Relaxed structures from a DFT study of the gas-phase oxidative addition RhCp(CO) + H2 → RhH2Cp(CO)

They can include metastable forms and fragments. Learned potentials proposed many of the starting structures.

A free molecule (6 C, 7 H, 1 O and 1 Rh atoms, singlet), relaxed in ωB97X-D3(BJ):
15
pbc="F F F"
Rh 0.318 0.833 -0.211
C -1.063 -0.597 0.931
H -1.708 -0.298 1.757
C 0.29 -1.081 1.049
H 0.842 -1.213 1.979
C 0.761 -1.385 -0.25
H 1.747 -1.775 -0.5
C -0.274 -1.053 -1.188
H -0.232 -1.199 -2.266
C -1.414 -0.604 -0.44
H -2.371 -0.297 -0.859
C 0.752 2.302 0.827
O 1.028 3.226 1.439
H -0.216 1.885 -1.21
H 1.54 1.255 -1.058
